Relaxed surfaces of YSiNO2 (Pnma)

Miller indices refer to the conventional cell with roughly a = 5.1 Å, b = 7.2 Å, c = 5.0 Å. A slab's termination, or an adsorbate's site, needn't be the most stable one. Unless it was free, the lattice is the bulk crystal's, which may come from another functional.

A (210) slab (20 N, 40 O, 20 Si and 20 Y atoms), relaxed in r2SCAN with the first 40 atoms held:
100
Lattice="5.1115 0 0 0 15.5231 0 0 0 28.1894" pbc="T T F"
N 2.306 4.258 11.772
N 0.25 12.02 11.772
O 4.025 6.16 12.224
O 3.642 13.921 12.224
Si 2.556 2.519 12.348
Si 0 10.28 12.348
O 1.47 6.639 12.471
O 1.086 14.4 12.471
N 2.805 0.779 12.924
N 4.862 8.54 12.924
Y 5.108 0.836 13.087
Y 2.559 8.597 13.087
O 4.025 3.049 13.307
O 3.642 10.811 13.307
Si 0 6.819 13.553
Si 2.556 14.581 13.553
O 1.47 2.827 13.799
O 1.086 10.589 13.799
Y 2.553 5.041 14.019
Y 0.003 12.803 14.019
N 0.25 5.098 14.182
N 2.306 12.859 14.182
O 3.642 6.999 14.635
O 4.025 14.761 14.635
Si 0 3.358 14.758
Si 2.556 11.12 14.758
O 1.086 7.478 14.882
O 1.47 15.24 14.882
N 4.862 1.618 15.334
N 2.805 9.38 15.334
Y 2.559 1.675 15.497
Y 5.108 9.437 15.497
O 3.642 3.889 15.718
O 4.025 11.65 15.718
Si 2.556 7.659 15.964
Si 0 15.42 15.964
O 1.086 3.667 16.209
O 1.47 11.429 16.209
Y 0.003 5.881 16.43
Y 2.553 13.642 16.43
N 4.907 6.319 7.846
Y 2.899 6.98 7.801
N 2.76 14.081 7.846
Y 4.769 14.741 7.801
O 2.087 4.878 8
O 0.469 12.64 8
Si 0.593 5.13 8.649
Si 1.962 12.892 8.649
N 4.177 1.137 8.716
N 3.49 8.898 8.716
O 1.642 1.316 8.794
Y 2.964 3.036 8.809
O 0.914 9.077 8.794
Y 4.703 10.798 8.809
N 0.08 3.599 9.239
N 2.476 11.36 9.239
Si 0.314 1.906 9.495
Si 2.242 9.667 9.495
O 2.997 6.683 10.06
O 4.67 14.444 10.06
Y 2.82 0.103 10.298
O 0.806 5.782 10.254
Y 4.847 7.865 10.298
O 1.749 13.544 10.254
O 3.397 2.269 10.928
O 4.27 10.031 10.928
O 0.784 1.813 11.163
Si 2.268 5.846 11.223
O 1.772 9.574 11.163
Si 0.288 13.608 11.223
Y 4.97 4.136 11.564
Y 2.697 11.897 11.564
N 2.288 5.862 16.757
N 0.267 13.623 16.757
O 3.608 0.09 16.898
O 4.06 7.851 16.898
Si 2.709 4.16 17.106
Si 4.959 11.921 17.106
O 1.018 0.55 17.219
O 1.538 8.312 17.219
N 2.708 2.463 17.836
N 4.959 10.225 17.836
O 4.072 4.64 18.094
O 3.595 12.402 18.094
Y 0.295 2.612 18.182
Y 2.261 10.373 18.182
Si 3.038 0.772 18.346
Si 4.63 8.534 18.346
Y 2.303 6.704 19.048
N 0.111 7.019 18.987
Y 0.253 14.465 19.048
N 2.445 14.781 18.987
O 4.402 0.997 19.263
O 3.265 8.759 19.263
O 0.995 4.534 19.438
O 1.561 12.295 19.438
Si 4.77 5.444 19.523
Si 2.897 13.206 19.523
O 3.541 5.535 20.492
O 4.126 13.297 20.492

A (001) slab (12 N, 24 O, 12 Si and 12 Y atoms), relaxed in r2SCAN:
60
Lattice="5.1053 0 0 0 7.3298 0 0 0 30.2512" pbc="T T F"
O 4.293 0.053 7.786
O 4.293 3.612 7.786
N 2.492 5.497 8.41
Y 0.197 5.497 8.498
Si 2.909 3.704 8.695
Si 2.909 7.291 8.695
Y 0.196 1.832 8.771
N 2.477 1.832 8.761
O 1.033 3.854 9.855
O 1.033 7.141 9.855
O 3.538 3.802 10.264
O 3.538 7.192 10.264
N 5.024 1.832 11.026
Y 2.612 1.832 11.301
Si 5.06 3.679 11.28
Y 2.325 5.497 11.278
Si 5.06 7.315 11.28
N 5.043 5.497 11.545
O 1.4 0.188 12.392
O 1.4 3.477 12.392
O 3.96 0.199 12.758
O 3.96 3.466 12.758
N 2.513 5.497 13.586
Si 2.491 3.668 13.845
Y 4.892 5.497 13.844
Si 2.491 7.326 13.845
Y 0.074 1.832 13.855
N 2.459 1.832 14.09
O 1.02 3.856 14.942
O 1.02 7.139 14.942
O 3.573 3.856 15.31
O 3.573 7.139 15.31
N 5.011 1.832 16.161
Y 2.626 1.832 16.396
Si 5.044 3.668 16.406
Y 2.339 5.497 16.407
Si 5.044 7.326 16.406
N 5.065 5.497 16.665
O 1.407 0.199 17.494
O 1.407 3.466 17.494
O 3.952 0.188 17.859
O 3.952 3.477 17.859
N 2.491 5.497 18.706
Y 0.06 1.832 18.951
Si 2.507 3.679 18.971
Y 4.877 5.497 18.973
Si 2.507 7.315 18.971
N 2.471 1.832 19.226
O 0.985 3.802 19.987
O 0.985 7.192 19.987
O 3.586 3.854 20.396
O 3.586 7.141 20.396
Y 2.749 1.832 21.48
N 5.03 1.832 21.49
Si 0.356 3.704 21.556
Si 0.356 7.291 21.556
Y 2.75 5.497 21.753
N 5.045 5.497 21.841
O 1.74 0.053 22.465
O 1.74 3.612 22.465

A (100) slab (12 N, 24 O, 12 Si and 12 Y atoms), relaxed in r2SCAN:
60
Lattice="5.1115 0 0 0 7.3298 0 0 0 30.225" pbc="T T F"
O 1.727 3.727 7.784
O 1.727 7.268 7.784
N 0.006 1.832 8.602
Y 2.676 1.832 8.595
N 4.924 5.497 8.569
Si 0.33 3.725 8.671
Si 0.33 7.27 8.671
Y 2.708 5.497 8.835
O 3.609 0.147 9.841
O 3.609 3.518 9.841
O 1.003 3.816 10.242
O 1.003 7.179 10.242
Y 5.007 1.832 11.075
N 2.733 5.497 11.234
N 2.251 1.832 11.251
Si 2.522 3.672 11.266
Si 2.522 7.323 11.266
Y 5.048 5.497 11.453
O 3.966 0.198 12.375
O 3.966 3.467 12.375
O 1.421 3.848 12.753
O 1.421 7.146 12.753
Y 2.498 1.832 13.664
Si 5.062 0.007 13.836
Si 5.062 3.658 13.836
N 4.8 5.497 13.794
N 0.206 1.832 13.87
Y 2.497 5.497 13.989
O 3.587 0.196 14.919
O 3.587 3.468 14.919
O 1.031 3.861 15.306
O 1.031 7.133 15.306
Y 5.052 1.832 16.236
N 2.244 1.832 16.431
Si 2.506 3.672 16.388
N 2.762 5.497 16.355
Si 2.506 7.323 16.388
Y 5.053 5.497 16.561
O 3.977 0.184 17.471
O 3.977 3.481 17.471
O 1.41 3.863 17.85
O 1.41 7.132 17.85
Y 2.492 1.832 18.772
Si 5.077 0.007 18.959
N 0.178 1.832 18.991
Si 5.077 3.658 18.959
N 4.806 5.497 18.974
Y 2.451 5.497 19.15
O 3.558 0.151 19.982
O 3.558 3.514 19.982
O 1.053 3.811 20.384
O 1.053 7.183 20.384
Y 0.153 1.832 21.39
Si 2.886 0.06 21.554
Si 2.886 3.605 21.554
Y 0.12 5.497 21.63
N 2.562 5.497 21.623
N 2.368 1.832 21.656
O 4.283 0.062 22.441
O 4.283 3.603 22.441

A (111) slab (16 N, 32 O, 16 Si and 16 Y atoms), relaxed in r2SCAN with the first 29 atoms held:
80
Lattice="7.2244 0 0 3.6166 8.1715 0 0 0 28.2563" pbc="T T F"
O 9.029 5.023 11.934
N 3.765 6.708 12.24
Y 1.7 2.582 12.323
Y 5.307 2.58 12.327
N 7.023 6.552 12.557
O 1.795 0.381 13.063
O 6.944 4.014 13.142
Si 3.603 0.094 13.226
Si 7.216 0.094 13.226
O 3.879 4.345 13.311
O 9.029 7.978 13.39
N 3.8 1.807 13.896
Y 5.516 5.779 14.126
Y 9.124 5.777 14.13
N 7.059 1.651 14.213
O 1.795 3.336 14.519
Si 3.603 3.381 14.847
Si 7.216 3.381 14.847
O 3.879 7.299 14.767
O 6.944 7.635 14.926
O 5.412 3.427 15.174
N 7.372 5.112 15.48
Y 1.691 0.983 15.567
Y 5.308 0.985 15.563
N 3.407 4.956 15.797
O 9.019 6.956 16.303
O 3.327 2.418 16.382
Si 3.603 6.669 16.467
Si 7.216 6.669 16.467
O 10.374 7.258 7.031
Y 5.648 0.848 7.685
N 7.437 5.186 7.755
O 7.14 2.404 8.322
O 3.771 2.723 8.351
Si 7.096 6.592 8.546
Si 3.754 6.916 8.468
O 5.36 6.522 8.652
N 3.963 0.028 8.846
Y 8.955 3.92 8.758
Y 5.642 4.091 9.024
O 3.068 5.67 9.302
N 7.049 0.064 9.452
Si 3.634 1.838 9.836
Si 7.265 1.75 9.948
O 1.882 1.509 10.021
O 5.397 1.913 10.036
O 7.339 6.075 10.197
N 7.425 3.486 10.589
N 3.416 3.321 10.946
Y 9.076 7.415 10.876
Y 5.518 7.471 10.929
O 5.348 4.944 11.229
O 3.806 0.706 11.532
Si 7.232 5.014 11.601
O 7.057 1.12 11.731
Si 3.615 4.93 11.687
O 7.451 2.77 16.563
O 5.424 6.331 16.592
N 0.202 0.145 17.084
Y 1.856 4.167 17.237
Y 5.615 4.183 17.318
N 3.387 0.06 17.492
O 5.533 1.823 17.828
O 7.571 5.71 17.928
Si 7.237 1.513 18.056
Si 3.38 1.772 18.144
O 3.249 6.074 18.148
O 1.664 1.955 18.368
N 3.818 3.524 18.71
Y 8.743 7.648 18.892
N 6.756 3.772 19.325
Si 3.432 5.005 19.435
Y 5.456 7.673 19.422
O 6.899 0.882 19.653
O 3.746 1.17 19.709
Si 7.48 5.223 19.661
O 9.105 4.92 19.907
Y 5.355 2.564 20.256
N 7.18 6.71 20.3
O 4.471 5.723 20.38
